Relaxed point defects in HgCaO2 (R-3m)

Each is one defect in a periodic cell, named by the atoms that it adds and removes. Nearby atoms may have rearranged, and its site needn't be the most stable one. Unless it was free, the lattice is the bulk crystal's, which may come from another functional.

One O vacancy (Ca12Hg12O23, charge +2), loosely relaxed in r2SCAN:
47
Lattice="-7.1496 2.0639 -6.233 -1.7874 -7.2237 -6.233 -8.937 1.032 6.233" pbc="T T T"
Ca -8.939 -2.937 -9.202
O -10.671 -4.16 -8.253
O -7.209 -4.163 -8.269
O -14.281 -4.141 -8.23
O -8.928 -0.944 -8.178
Hg -10.693 -4.151 -6.264
Hg -14.311 -4.142 -6.254
Hg -7.162 -4.135 -6.28
Hg -17.837 -4.081 -6.19
Hg -8.938 -0.961 -6.201
O -3.521 -4.173 -4.268
O -14.365 -4.145 -4.273
O -10.708 -4.14 -4.286
O -7.103 -4.103 -4.304
O -12.533 -1.04 -4.279
O -5.375 -0.96 -4.269
O -8.938 -0.97 -4.228
Ca -12.501 -5.157 -3.156
Ca -8.879 -5.127 -3.156
Ca -5.348 -5.158 -3.128
Ca -14.315 -2.074 -3.135
Ca -10.752 -2.092 -3.135
Ca -7.143 -2.054 -3.131
Ca -3.578 -2.065 -3.144
Ca -12.549 1.021 -3.136
Ca -5.228 0.953 -2.976
Ca -9.081 0.946 -2.944
O -12.539 -3.123 -1.993
O -8.936 -3.081 -1.996
O -5.355 -3.095 -2.001
O -10.82 -0.059 -1.953
O -14.333 -0.014 -1.994
O -7.146 0.055 -2.02
O -3.498 -0.032 -1.944
Hg -12.505 -3.119 -0.016
Hg -8.957 -3.1 -0.021
Hg -5.368 -3.099 -0.023
Hg -14.317 0.024 -0.017
Hg -10.779 -0.03 0.023
Hg -7.155 0.036 -0.032
Hg -3.517 -0.035 0.033
O -7.155 0.021 1.946
O -8.99 -3.145 1.961
O -10.73 0.002 1.992
O -3.518 -0.028 2.006
Ca -8.93 -1.025 3.073
O -8.886 1.053 4.227
